Relaxed point defects in NaScTe2 (R-3m)

Each is one defect in a periodic cell, named by the atoms that it adds and removes. Nearby atoms may have rearranged, and its site needn't be the most stable one. Unless it was free, the lattice is the bulk crystal's, which may come from another functional.

Sc in place of one Te atom (Na12Sc13Te23, charge +1, atomic moments summing to 1.7 μB), loosely relaxed in r2SCAN:
48
Lattice="-8.4684 2.4446 -7.4634 -2.1171 -8.5561 -7.4634 -10.5855 1.2223 7.4634" pbc="T T T"
Sc -10.566 -3.217 -11.283
Sc -10.635 -6.106 -10.589
Te -12.706 -2.435 -9.5
Te -8.463 -2.389 -9.47
Te -6.296 -6.122 -9.449
Na -16.962 -4.886 -7.424
Na -8.462 -4.885 -7.437
Na -4.21 -4.895 -7.406
Na -12.73 -4.838 -7.409
Na -10.575 -1.203 -7.415
Na -6.352 -1.198 -7.415
Na -8.484 2.436 -7.419
Te -12.923 -0.134 -5.52
Te -8.455 -7.333 -5.378
Te -10.579 -3.652 -5.372
Te -6.346 -3.655 -5.373
Te -14.873 -3.703 -5.336
Te -4.145 -7.379 -5.197
Te -8.458 0.106 -5.175
Te -19.153 -3.729 -5.127
Sc -10.986 0.976 -3.856
Sc -5.972 1.02 -3.761
Sc -14.75 -6.116 -3.675
Sc -10.569 -6.103 -3.728
Sc -6.365 -6.093 -3.714
Sc -12.74 -2.501 -3.706
Sc -8.464 -2.469 -3.701
Sc -4.213 -2.428 -3.708
Sc -14.879 1.223 -3.718
Sc -16.927 -2.432 -3.627
Te -8.48 -4.906 -2.053
Te -10.592 -1.252 -2.058
Te -12.711 2.459 -2.073
Te -12.671 -4.899 -2.026
Te -6.343 -1.257 -2.015
Te -14.81 -1.209 -2.043
Te -2.103 -1.218 -2.037
Te -16.929 2.471 -2.035
Na -12.6 0.086 -0.108
Na -10.579 -3.702 0.039
Na -6.459 -3.744 -0.045
Na -8.448 -0.014 0.02
Na -4.212 -0.007 0.05
Te -12.675 -2.236 1.95
Te -14.653 1.156 1.983
Te -8.518 -2.466 2.114
Te -10.538 1.262 2.096
Sc -10.55 -1.154 3.767

Sc in place of one Te atom (Na12Sc13Te23, charge +3), relaxed in r2SCAN:
48
Lattice="-8.4684 2.4446 -7.4634 -2.1171 -8.5561 -7.4634 -10.5855 1.2223 7.4634" pbc="T T T"
Sc -10.246 -2.977 -11.202
Sc -11.578 -5.583 -11.027
Te -12.586 -2.681 -9.638
Te -6.352 -6.14 -9.412
Te -8.32 -2.285 -9.302
Na -16.886 -4.908 -7.452
Na -14.945 -1.375 -7.517
Na -10.587 -1.21 -7.411
Na -8.464 2.382 -7.438
Na -8.323 -4.795 -7.329
Na -12.829 -4.733 -7.222
Te -4.359 -7.142 -5.781
Te -12.945 -0.239 -5.564
Te -8.505 -7.36 -5.449
Te -10.553 -3.633 -5.359
Te -14.959 -3.718 -5.274
Te -6.323 -3.539 -5.349
Te -19.275 -3.77 -4.975
Te -8.495 0.233 -4.993
Sc -6.358 -6.084 -3.934
Sc -11.017 0.5 -3.758
Sc -14.832 1.206 -3.8
Sc -10.536 -6.099 -3.735
Sc -12.789 -2.625 -3.688
Sc -4.167 -2.458 -3.693
Sc -6.009 1.027 -3.685
Sc -14.755 -6.138 -3.622
Sc -8.455 -2.504 -3.639
Sc -16.932 -2.437 -3.531
Te -12.376 2.481 -2.259
Te -8.391 -4.975 -2.096
Te -14.755 -1.151 -2.063
Te -12.665 -4.959 -2.013
Te -6.318 -1.285 -1.998
Te -2.082 -1.256 -2.026
Te -16.808 2.481 -2.043
Te -10.61 -1.493 -1.884
Na -12.607 0.181 -0.103
Na -14.739 -3.441 -0.031
Na -4.281 -0.126 0.013
Na -10.579 -3.894 0.132
Na -8.486 -0.237 0.11
Na -16.838 0.12 0.095
Te -12.611 -2.131 1.947
Te -14.7 1.2 2.075
Te -10.535 1.289 2.082
Te -8.515 -2.536 2.164
Sc -10.474 -1.063 3.782

Sc in place of one Te atom (Na12Sc13Te23, charge +5), loosely relaxed in r2SCAN:
48
Lattice="-8.4684 2.4446 -7.4634 -2.1171 -8.5561 -7.4634 -10.5855 1.2223 7.4634" pbc="T T T"
Sc -10.701 -6.096 -11.266
Sc -10.514 -2.963 -11.304
Te -12.666 -2.509 -9.543
Te -6.338 -6.148 -9.419
Te -8.497 -2.404 -9.433
Na -16.863 -4.934 -7.488
Na -10.642 -1.228 -7.459
Na -12.869 -4.766 -7.269
Na -8.341 -4.814 -7.305
Te -13.019 -0.195 -5.582
Te -8.461 -7.345 -5.401
Te -10.582 -3.651 -5.394
Te -4.151 -7.358 -5.258
Te -14.949 -3.697 -5.28
Te -6.307 -3.629 -5.344
Te -8.455 0.122 -5.159
Te -19.157 -3.725 -5.038
Sc -11.202 0.822 -3.959
Sc -10.575 -6.109 -3.753
Sc -5.768 0.93 -3.776
Sc -6.452 -6.058 -3.72
Sc -12.764 -2.574 -3.713
Sc -8.477 -2.567 -3.687
Sc -4.217 -2.43 -3.652
Sc -14.938 1.229 -3.727
Sc -14.697 -6.121 -3.64
Sc -16.849 -2.387 -3.501
Te -12.596 2.45 -2.152
Te -10.567 -1.196 -2.118
Te -12.652 -4.893 -2.009
Te -8.502 -4.929 -2.04
Te -14.744 -1.176 -2.014
Te -6.375 -1.206 -2.037
Te -2.105 -1.221 -2.01
Te -16.893 2.479 -2.012
Na -6.526 -3.789 -0.064
Na -12.541 0.131 -0.144
Na -14.782 -3.612 -0.008
Na -10.583 -3.625 -0.013
Na -16.877 0.001 -0.009
Na -4.261 -0.047 0.013
Na -8.469 -0.205 0.177
Te -12.658 -2.157 1.929
Te -14.597 1.139 1.969
Te -10.54 1.262 2.086
Te -8.55 -2.532 2.176
Sc -10.522 -1.095 3.813
Na -10.576 1.214 7.396

Sc in place of one Te atom (Na12Sc13Te23, charge +2, atomic moments summing to 1.9 μB), loosely relaxed in r2SCAN:
48
Lattice="-8.4684 2.4446 -7.4634 -2.1171 -8.5561 -7.4634 -10.5855 1.2223 7.4634" pbc="T T T"
Sc -10.561 -3.185 -11.319
Sc -10.67 -6.097 -10.754
Te -12.683 -2.458 -9.507
Te -8.49 -2.41 -9.458
Te -6.311 -6.133 -9.43
Na -16.956 -4.892 -7.435
Na -4.2 -4.878 -7.42
Na -8.339 -4.825 -7.351
Na -10.584 -1.199 -7.419
Na -6.345 -1.201 -7.419
Na -8.471 2.437 -7.445
Na -12.857 -4.757 -7.312
Te -12.952 -0.152 -5.544
Te -8.458 -7.334 -5.387
Te -10.576 -3.654 -5.38
Te -14.914 -3.688 -5.3
Te -6.314 -3.635 -5.343
Te -4.153 -7.367 -5.234
Te -8.453 0.107 -5.183
Te -19.152 -3.732 -5.124
Sc -11.022 0.955 -3.916
Sc -5.952 1.012 -3.76
Sc -14.746 -6.116 -3.672
Sc -10.566 -6.102 -3.729
Sc -6.368 -6.085 -3.717
Sc -12.752 -2.509 -3.703
Sc -8.459 -2.474 -3.696
Sc -4.198 -2.424 -3.692
Sc -14.891 1.215 -3.716
Sc -16.934 -2.434 -3.581
Te -8.477 -4.907 -2.057
Te -10.579 -1.217 -2.071
Te -12.667 2.458 -2.086
Te -12.668 -4.893 -2.032
Te -14.807 -1.204 -2.031
Te -6.339 -1.245 -2.013
Te -2.095 -1.214 -2.035
Te -16.919 2.465 -2.037
Na -6.473 -3.756 -0.053
Na -12.609 0.09 -0.117
Na -10.58 -3.692 0.024
Na -4.208 -0.02 0.048
Na -8.44 -0.175 0.115
Te -12.666 -2.218 1.939
Te -14.648 1.163 1.988
Te -10.529 1.266 2.079
Te -8.53 -2.504 2.151
Sc -10.55 -1.149 3.774

Sc in place of one Te atom (Na12Sc13Te23, charge +4, atomic moments summing to 0.7 μB), loosely relaxed in r2SCAN:
48
Lattice="-8.4684 2.4446 -7.4634 -2.1171 -8.5561 -7.4634 -10.5855 1.2223 7.4634" pbc="T T T"
Sc -10.182 -2.871 -11.214
Sc -11.631 -5.533 -11.128
Te -12.539 -2.743 -9.693
Te -6.346 -6.131 -9.405
Te -8.295 -2.243 -9.299
Na -16.846 -4.925 -7.486
Na -14.965 -1.385 -7.522
Na -8.47 2.356 -7.461
Na -10.591 -1.222 -7.424
Na -8.332 -4.789 -7.34
Na -12.815 -4.729 -7.223
Te -4.379 -7.113 -5.871
Te -12.954 -0.284 -5.582
Te -8.501 -7.372 -5.475
Te -10.544 -3.63 -5.366
Te -6.329 -3.513 -5.372
Te -14.984 -3.734 -5.288
Te -19.339 -3.761 -4.917
Te -8.542 0.298 -4.913
Sc -6.368 -6.069 -3.999
Sc -10.53 -6.099 -3.755
Sc -14.863 1.19 -3.849
Sc -12.805 -2.692 -3.704
Sc -4.169 -2.437 -3.719
Sc -11.081 0.39 -3.742
Sc -14.761 -6.147 -3.622
Sc -8.457 -2.524 -3.629
Sc -6.009 1.029 -3.633
Sc -16.915 -2.431 -3.52
Te -12.293 2.474 -2.309
Te -8.365 -4.998 -2.119
Te -14.732 -1.14 -2.09
Te -16.775 2.492 -2.057
Te -12.665 -4.987 -2.013
Te -6.313 -1.309 -2
Te -2.088 -1.271 -2.039
Te -10.632 -1.557 -1.869
Na -14.722 -3.398 -0.059
Na -12.607 0.213 -0.115
Na -4.287 -0.161 -0.002
Na -10.572 -3.951 0.13
Na -8.509 -0.235 0.097
Na -16.783 0.125 0.068
Te -12.597 -2.088 1.917
Te -8.531 -2.545 2.149
Te -14.721 1.219 2.08
Te -10.536 1.301 2.069
Sc -10.451 -1.018 3.777

Sc in place of one Na atom (Na11Sc13Te24, charge +2), loosely relaxed in r2SCAN:
48
Lattice="-8.4684 2.4446 -7.4634 -2.1171 -8.5561 -7.4634 -10.5855 1.2223 7.4634" pbc="T T T"
Sc -10.579 -3.66 -11.249
Te -10.583 -6.113 -9.624
Te -6.399 -6.099 -9.576
Te -12.705 -2.479 -9.597
Te -8.477 -2.497 -9.58
Na -16.823 -4.897 -7.452
Na -12.688 -4.915 -7.466
Na -8.499 -4.909 -7.465
Na -10.636 -1.327 -7.475
Na -6.31 -1.3 -7.465
Te -4.173 -7.368 -5.57
Te -19.114 -3.705 -5.564
Te -8.469 0.067 -5.571
Te -6.356 -3.672 -5.391
Te -12.721 -0.009 -5.385
Te -8.509 -7.35 -5.338
Te -14.79 -3.68 -5.334
Te -10.619 -3.694 -5.335
Sc -10.57 1.231 -3.793
Sc -6.34 1.22 -3.788
Sc -14.833 -6.115 -3.68
Sc -10.603 -6.123 -3.675
Sc -6.391 -6.1 -3.744
Sc -8.476 -2.488 -3.743
Sc -4.269 -2.465 -3.729
Sc -16.903 -2.428 -3.738
Sc -12.695 -2.4 -3.724
Sc -14.782 1.208 -3.721
Te -8.453 -4.882 -2.082
Te -14.816 -1.221 -2.076
Te -10.552 -1.197 -2.129
Te -6.381 -1.212 -2.133
Te -12.663 2.457 -2.128
Te -12.704 -4.959 -1.897
Te -2.059 -1.188 -1.902
Te -16.998 2.477 -1.897
Na -6.354 -3.668 -0.001
Na -14.863 -3.593 -0.004
Na -10.535 -3.563 0.01
Na -12.674 0.019 -0.002
Na -8.483 0.025 -0.001
Na -4.349 0.008 -0.014
Sc -0.002 -0.001 -0.002
Te -12.694 -2.397 2.112
Te -8.467 -2.411 2.133
Te -14.774 1.205 2.107
Te -10.59 1.22 2.156
Sc -10.595 -1.233 3.784
